Relaxed structures from a DFT study of SiH3 adsorbed on bare TiN(100)

They can include metastable forms and reference structures, such as a clean host or a free molecule. Learned potentials proposed many of the starting structures, and made any amorphous part.

A slab (H3N52SiTi52), relaxed in r2SCAN+rVV10 with the first 52 atoms held:
108
Lattice="10.77 0 0 0 10.77 0 0 0 23" pbc="T T F"
N 0 0 5
Ti 2.071 0.414 5
N 4.142 0.828 5
Ti 6.213 1.243 5
N 8.285 1.657 5
Ti 10.356 2.071 5
N 1.657 2.485 5
Ti 3.728 2.9 5
N 5.799 3.314 5
Ti 7.87 3.728 5
N 9.941 4.142 5
Ti 1.243 4.557 5
N 3.314 4.971 5
Ti 5.385 5.385 5
N 7.456 5.799 5
Ti 9.527 6.213 5
N 0.828 6.628 5
Ti 2.9 7.042 5
N 4.971 7.456 5
Ti 7.042 7.87 5
N 9.113 8.285 5
Ti 0.414 8.699 5
N 2.485 9.113 5
Ti 4.557 9.527 5
N 6.628 9.941 5
Ti 8.699 10.356 5
Ti 0 0 7.112
N 2.071 0.414 7.112
Ti 4.142 0.828 7.112
N 6.213 1.243 7.112
Ti 8.285 1.657 7.112
N 10.356 2.071 7.112
Ti 1.657 2.485 7.112
N 3.728 2.9 7.112
Ti 5.799 3.314 7.112
N 7.87 3.728 7.112
Ti 9.941 4.142 7.112
N 1.243 4.557 7.112
Ti 3.314 4.971 7.112
N 5.385 5.385 7.112
Ti 7.456 5.799 7.112
N 9.527 6.213 7.112
Ti 0.828 6.628 7.112
N 2.9 7.042 7.112
Ti 4.971 7.456 7.112
N 7.042 7.87 7.112
Ti 9.113 8.285 7.112
N 0.414 8.699 7.112
Ti 2.485 9.113 7.112
N 4.557 9.527 7.112
Ti 6.628 9.941 7.112
N 8.699 10.356 7.112
N 10.769 0 9.243
Ti 2.068 0.412 9.222
N 4.146 0.83 9.239
Ti 6.234 1.247 9.227
N 8.286 1.659 9.247
Ti 10.332 2.077 9.231
N 1.653 2.483 9.242
Ti 3.731 2.9 9.215
N 5.802 3.314 9.243
Ti 7.884 3.708 9.231
N 9.94 4.139 9.244
Ti 1.227 4.552 9.232
N 3.31 4.969 9.239
Ti 5.387 5.387 9.222
N 7.457 5.797 9.242
Ti 9.53 6.195 9.231
N 0.826 6.624 9.243
Ti 2.898 7.04 9.223
N 4.971 7.457 9.239
Ti 7.042 7.878 9.218
N 9.112 8.285 9.239
Ti 0.413 8.694 9.22
N 2.484 9.113 9.239
Ti 4.557 9.528 9.223
N 6.629 9.945 9.245
Ti 8.695 10.379 9.226
Ti 4.143 0.83 11.228
Ti 1.666 2.484 11.23
Ti 5.792 3.317 11.234
Ti 3.31 4.968 11.229
Ti 7.455 5.808 11.23
Ti 0.822 6.623 11.236
Ti 4.971 7.455 11.23
Ti 9.112 8.284 11.228
Ti 2.485 9.114 11.231
Ti 6.63 9.944 11.239
Ti 0.002 10.763 11.235
N 10.391 2.055 11.313
N 7.841 3.754 11.313
Ti 9.934 4.13 11.311
N 2.074 0.409 11.378
N 6.207 1.243 11.378
Ti 8.282 1.654 11.38
N 3.728 2.899 11.377
N 1.25 4.554 11.377
N 5.381 5.389 11.378
N 9.522 6.218 11.378
N 2.899 7.041 11.379
N 7.04 7.874 11.377
N 0.415 8.694 11.378
N 4.555 9.527 11.379
N 8.702 10.349 11.378
H 9.772 3.885 13.347
Si 8.931 2.626 13.746
H 9.956 2.02 14.667
H 7.98 3.342 14.668

A slab (H3N52SiTi52), relaxed in r2SCAN+rVV10 with the first 52 atoms held:
108
Lattice="10.77 0 0 0 10.77 0 0 0 23" pbc="T T F"
N 0 0 5
Ti 2.071 0.414 5
N 4.142 0.828 5
Ti 6.213 1.243 5
N 8.285 1.657 5
Ti 10.356 2.071 5
N 1.657 2.485 5
Ti 3.728 2.9 5
N 5.799 3.314 5
Ti 7.87 3.728 5
N 9.941 4.142 5
Ti 1.243 4.557 5
N 3.314 4.971 5
Ti 5.385 5.385 5
N 7.456 5.799 5
Ti 9.527 6.213 5
N 0.828 6.628 5
Ti 2.9 7.042 5
N 4.971 7.456 5
Ti 7.042 7.87 5
N 9.113 8.285 5
Ti 0.414 8.699 5
N 2.485 9.113 5
Ti 4.557 9.527 5
N 6.628 9.941 5
Ti 8.699 10.356 5
Ti 0 0 7.112
N 2.071 0.414 7.112
Ti 4.142 0.828 7.112
N 6.213 1.243 7.112
Ti 8.285 1.657 7.112
N 10.356 2.071 7.112
Ti 1.657 2.485 7.112
N 3.728 2.9 7.112
Ti 5.799 3.314 7.112
N 7.87 3.728 7.112
Ti 9.941 4.142 7.112
N 1.243 4.557 7.112
Ti 3.314 4.971 7.112
N 5.385 5.385 7.112
Ti 7.456 5.799 7.112
N 9.527 6.213 7.112
Ti 0.828 6.628 7.112
N 2.9 7.042 7.112
Ti 4.971 7.456 7.112
N 7.042 7.87 7.112
Ti 9.113 8.285 7.112
N 0.414 8.699 7.112
Ti 2.485 9.113 7.112
N 4.557 9.527 7.112
Ti 6.628 9.941 7.112
N 8.699 10.356 7.112
Ti 2.073 0.411 9.222
N 4.143 0.827 9.239
Ti 6.215 1.241 9.223
N 8.287 1.653 9.239
Ti 10.355 2.075 9.215
N 1.655 2.489 9.239
Ti 3.727 2.9 9.223
N 5.799 3.314 9.238
Ti 7.869 3.73 9.222
N 9.941 4.145 9.243
Ti 1.238 4.577 9.227
N 3.311 4.972 9.245
Ti 5.377 5.385 9.218
N 7.459 5.8 9.242
Ti 9.548 6.227 9.231
N 0.827 6.629 9.247
Ti 2.877 7.039 9.226
N 4.97 7.455 9.239
Ti 7.061 7.873 9.231
N 9.116 8.283 9.244
Ti 0.408 8.675 9.231
N 2.485 9.112 9.243
Ti 4.562 9.526 9.22
N 6.632 9.939 9.243
Ti 8.703 10.34 9.232
N 0.002 10.766 9.242
Ti 0.002 0.009 11.23
Ti 4.142 0.828 11.231
Ti 8.287 1.653 11.229
Ti 1.656 2.486 11.228
Ti 5.8 3.314 11.23
Ti 9.939 4.135 11.234
Ti 3.311 4.973 11.239
Ti 7.447 5.798 11.23
Ti 4.972 7.455 11.228
Ti 2.492 9.115 11.235
Ti 6.633 9.935 11.236
N 9.501 6.184 11.313
Ti 9.126 8.278 11.311
N 0.431 8.734 11.314
N 2.076 0.417 11.378
N 6.215 1.242 11.379
N 10.357 2.071 11.377
N 3.728 2.898 11.379
N 7.867 3.724 11.378
N 1.243 4.55 11.378
N 5.381 5.383 11.377
Ti 0.831 6.625 11.38
N 2.906 7.045 11.379
N 7.037 7.864 11.378
N 4.561 9.528 11.378
N 8.701 10.363 11.377
H 9.369 8.114 13.347
Si 10.626 7.27 13.746
H 9.907 6.314 14.662
H 0.461 8.29 14.674

A slab (H3N52SiTi52), relaxed in rev-vdW-DF2 with the first 52 atoms held:
108
Lattice="10.7851 0 0 0 10.7851 0 0 0 23.0322" pbc="T T F"
N 0 0 5.007
Ti 2.074 0.415 5.007
N 4.148 0.829 5.007
Ti 6.222 1.245 5.007
N 8.297 1.659 5.007
Ti 10.37 2.074 5.007
N 1.659 2.489 5.007
Ti 3.733 2.904 5.007
N 5.807 3.319 5.007
Ti 7.881 3.733 5.007
N 9.955 4.148 5.007
Ti 1.245 4.563 5.007
N 3.319 4.978 5.007
Ti 5.393 5.393 5.007
N 7.466 5.807 5.007
Ti 9.54 6.222 5.007
N 0.829 6.637 5.007
Ti 2.904 7.052 5.007
N 4.978 7.466 5.007
Ti 7.052 7.881 5.007
N 9.126 8.297 5.007
Ti 0.415 8.711 5.007
N 2.489 9.126 5.007
Ti 4.563 9.54 5.007
N 6.637 9.955 5.007
Ti 8.711 10.37 5.007
Ti 0 0 7.122
N 2.074 0.415 7.122
Ti 4.148 0.829 7.122
N 6.222 1.245 7.122
Ti 8.297 1.659 7.122
N 10.37 2.074 7.122
Ti 1.659 2.489 7.122
N 3.733 2.904 7.122
Ti 5.807 3.319 7.122
N 7.881 3.733 7.122
Ti 9.955 4.148 7.122
N 1.245 4.563 7.122
Ti 3.319 4.978 7.122
N 5.393 5.393 7.122
Ti 7.466 5.807 7.122
N 9.54 6.222 7.122
Ti 0.829 6.637 7.122
N 2.904 7.052 7.122
Ti 4.978 7.466 7.122
N 7.052 7.881 7.122
Ti 9.126 8.297 7.122
N 0.415 8.711 7.122
Ti 2.489 9.126 7.122
N 4.563 9.54 7.122
Ti 6.637 9.955 7.122
N 8.711 10.37 7.122
Ti 2.072 0.417 9.23
Ti 6.218 1.26 9.24
Ti 10.366 2.075 9.229
Ti 3.739 2.928 9.242
Ti 7.862 3.73 9.24
Ti 1.266 4.566 9.235
Ti 5.373 5.378 9.242
Ti 9.547 6.223 9.226
Ti 2.908 7.032 9.236
Ti 7.053 7.88 9.23
Ti 0.415 8.71 9.231
Ti 4.564 9.538 9.223
Ti 8.71 10.372 9.232
N -0.001 0.001 9.252
N 4.146 0.834 9.255
N 8.293 1.662 9.256
N 1.659 2.49 9.256
N 5.804 3.32 9.255
N 9.956 4.149 9.253
N 3.321 4.977 9.259
N 7.464 5.806 9.255
N 0.833 6.636 9.258
N 4.978 7.464 9.256
N 9.126 8.296 9.252
N 2.491 9.122 9.252
N 6.635 9.959 9.252
Ti 0.001 0 11.245
Ti 4.145 0.822 11.244
Ti 1.652 2.487 11.249
Ti 9.955 4.149 11.242
Ti 7.474 5.809 11.244
Ti 4.981 7.474 11.248
Ti 9.124 8.296 11.245
Ti 2.49 9.124 11.242
Ti 6.635 9.96 11.244
Ti 8.293 1.665 11.251
N 3.717 2.869 11.333
Ti 5.797 3.324 11.323
N 5.419 5.422 11.332
Ti 0.832 6.635 11.254
N 2.069 0.412 11.392
N 6.22 1.238 11.392
N 10.366 2.074 11.392
N 7.886 3.739 11.392
N 1.238 4.56 11.395
Ti 3.314 4.982 11.38
N 9.544 6.225 11.391
N 2.903 7.058 11.395
N 7.055 7.886 11.392
N 0.414 8.712 11.393
N 4.562 9.541 11.392
N 8.71 10.371 11.394
H 5.56 3.481 13.35
Si 4.29 4.327 13.751
H 3.679 3.29 14.67
H 5.011 5.282 14.68

A slab (H3N52SiTi52), relaxed in vdW-DF2 with the first 52 atoms held:
108
Lattice="11.0371 0 0 0 11.0371 0 0 0 23.5704" pbc="T T F"
N 0 0 5.124
Ti 2.122 0.424 5.124
N 4.245 0.849 5.124
Ti 6.367 1.274 5.124
N 8.491 1.698 5.124
Ti 10.613 2.122 5.124
N 1.698 2.547 5.124
Ti 3.821 2.972 5.124
N 5.943 3.396 5.124
Ti 8.065 3.821 5.124
N 10.188 4.245 5.124
Ti 1.274 4.67 5.124
N 3.396 5.094 5.124
Ti 5.519 5.519 5.124
N 7.641 5.943 5.124
Ti 9.763 6.367 5.124
N 0.849 6.792 5.124
Ti 2.972 7.217 5.124
N 5.094 7.641 5.124
Ti 7.217 8.065 5.124
N 9.339 8.491 5.124
Ti 0.424 8.915 5.124
N 2.547 9.339 5.124
Ti 4.67 9.763 5.124
N 6.792 10.188 5.124
Ti 8.915 10.613 5.124
Ti 0 0 7.288
N 2.122 0.424 7.288
Ti 4.245 0.849 7.288
N 6.367 1.274 7.288
Ti 8.491 1.698 7.288
N 10.613 2.122 7.288
Ti 1.698 2.547 7.288
N 3.821 2.972 7.288
Ti 5.943 3.396 7.288
N 8.065 3.821 7.288
Ti 10.188 4.245 7.288
N 1.274 4.67 7.288
Ti 3.396 5.094 7.288
N 5.519 5.519 7.288
Ti 7.641 5.943 7.288
N 9.763 6.367 7.288
Ti 0.849 6.792 7.288
N 2.972 7.217 7.288
Ti 5.094 7.641 7.288
N 7.217 8.065 7.288
Ti 9.339 8.491 7.288
N 0.424 8.915 7.288
Ti 2.547 9.339 7.288
N 4.67 9.763 7.288
Ti 6.792 10.188 7.288
N 8.915 10.613 7.288
Ti 2.12 0.428 9.447
Ti 10.605 2.124 9.446
Ti 9.773 6.368 9.443
Ti 7.219 8.063 9.447
Ti 0.424 8.915 9.449
Ti 4.67 9.76 9.439
Ti 8.913 10.615 9.45
N -0.001 0.002 9.479
N 4.243 0.853 9.481
Ti 6.362 1.294 9.461
N 8.485 1.701 9.483
N 1.697 2.549 9.482
Ti 3.829 3.005 9.468
N 5.94 3.398 9.483
Ti 8.04 3.817 9.461
N 10.189 4.246 9.481
Ti 1.305 4.674 9.454
N 3.397 5.094 9.481
Ti 5.489 5.499 9.468
N 7.639 5.942 9.482
N 0.852 6.791 9.485
Ti 2.976 7.189 9.456
N 5.095 7.639 9.482
N 9.339 8.489 9.478
N 2.549 9.335 9.479
N 6.789 10.192 9.479
Ti 0.001 -0.001 11.514
Ti 4.241 0.837 11.511
Ti 8.488 1.705 11.52
Ti 1.69 2.543 11.515
Ti 10.187 4.246 11.511
Ti 7.652 5.945 11.511
Ti 0.847 6.792 11.524
Ti 5.101 7.652 11.514
Ti 9.335 8.49 11.514
Ti 2.548 9.337 11.511
Ti 6.789 10.194 11.513
N 2.116 0.421 11.647
N 6.365 1.267 11.649
N 10.608 2.122 11.647
N 3.801 2.935 11.585
Ti 5.933 3.399 11.604
N 5.544 5.551 11.585
N 9.766 6.371 11.647
N 7.22 8.071 11.646
N 0.423 8.917 11.648
N 4.668 9.764 11.647
N 8.913 10.613 11.648
N 8.071 3.827 11.65
N 1.269 4.667 11.655
Ti 3.383 5.105 11.692
N 2.971 7.221 11.655
H 5.597 3.623 13.681
Si 4.346 4.457 14.127
H 3.727 3.434 15.039
H 5.051 5.412 15.05

A slab (H3N52SiTi52), relaxed in RPBE with the first 52 atoms held:
108
Lattice="10.896 0 0 0 10.896 0 0 0 23.2691" pbc="T T F"
N 0 0 5.058
Ti 2.095 0.419 5.058
N 4.191 0.838 5.058
Ti 6.286 1.258 5.058
N 8.382 1.676 5.058
Ti 10.477 2.095 5.058
N 1.676 2.514 5.058
Ti 3.772 2.934 5.058
N 5.867 3.353 5.058
Ti 7.962 3.772 5.058
N 10.057 4.191 5.058
Ti 1.258 4.61 5.058
N 3.353 5.029 5.058
Ti 5.448 5.448 5.058
N 7.543 5.867 5.058
Ti 9.639 6.286 5.058
N 0.838 6.706 5.058
Ti 2.934 7.124 5.058
N 5.029 7.543 5.058
Ti 7.124 7.962 5.058
N 9.22 8.382 5.058
Ti 0.419 8.801 5.058
N 2.514 9.22 5.058
Ti 4.61 9.639 5.058
N 6.706 10.057 5.058
Ti 8.801 10.477 5.058
Ti 0 0 7.195
N 2.095 0.419 7.195
Ti 4.191 0.838 7.195
N 6.286 1.258 7.195
Ti 8.382 1.676 7.195
N 10.477 2.095 7.195
Ti 1.676 2.514 7.195
N 3.772 2.934 7.195
Ti 5.867 3.353 7.195
N 7.962 3.772 7.195
Ti 10.057 4.191 7.195
N 1.258 4.61 7.195
Ti 3.353 5.029 7.195
N 5.448 5.448 7.195
Ti 7.543 5.867 7.195
N 9.639 6.286 7.195
Ti 0.838 6.706 7.195
N 2.934 7.124 7.195
Ti 5.029 7.543 7.195
N 7.124 7.962 7.195
Ti 9.22 8.382 7.195
N 0.419 8.801 7.195
Ti 2.514 9.22 7.195
N 4.61 9.639 7.195
Ti 6.706 10.057 7.195
N 8.801 10.477 7.195
N 0 0.001 9.345
Ti 2.093 0.422 9.329
N 4.189 0.842 9.347
Ti 6.282 1.273 9.34
N 8.378 1.679 9.349
Ti 10.472 2.097 9.328
N 1.676 2.516 9.349
Ti 3.777 2.96 9.342
Ti 7.942 3.769 9.339
N 10.059 4.191 9.345
Ti 1.283 4.614 9.335
Ti 5.425 5.433 9.342
N 7.541 5.866 9.348
Ti 9.647 6.286 9.325
Ti 2.938 7.101 9.336
N 5.029 7.54 9.349
Ti 7.126 7.961 9.329
N 9.22 8.381 9.344
Ti 0.42 8.8 9.33
N 2.516 9.215 9.344
Ti 4.611 9.635 9.322
N 6.703 10.062 9.344
Ti 8.799 10.479 9.33
N 5.863 3.354 9.356
N 3.354 5.028 9.356
N 0.842 6.704 9.351
Ti 4.188 0.828 11.349
Ti 10.057 4.192 11.349
Ti 7.553 5.868 11.35
Ti 2.516 9.217 11.349
Ti 0.001 -0.001 11.351
Ti 8.379 1.682 11.357
Ti 1.668 2.511 11.355
Ti 5.855 3.358 11.437
Ti 0.84 6.703 11.361
Ti 5.033 7.552 11.355
Ti 9.218 8.381 11.351
Ti 6.703 10.062 11.35
N 2.09 0.416 11.515
N 6.284 1.25 11.515
N 10.472 2.095 11.516
N 3.755 2.896 11.452
N 7.968 3.777 11.515
N 1.249 4.606 11.518
Ti 3.35 5.032 11.508
N 5.476 5.479 11.452
N 9.642 6.289 11.515
N 2.933 7.133 11.518
N 7.128 7.967 11.515
N 0.419 8.802 11.517
N 4.609 9.639 11.515
N 8.8 10.477 11.517
H 5.576 3.543 13.554
Si 4.304 4.391 13.936
H 3.672 3.373 14.868
H 4.998 5.358 14.878
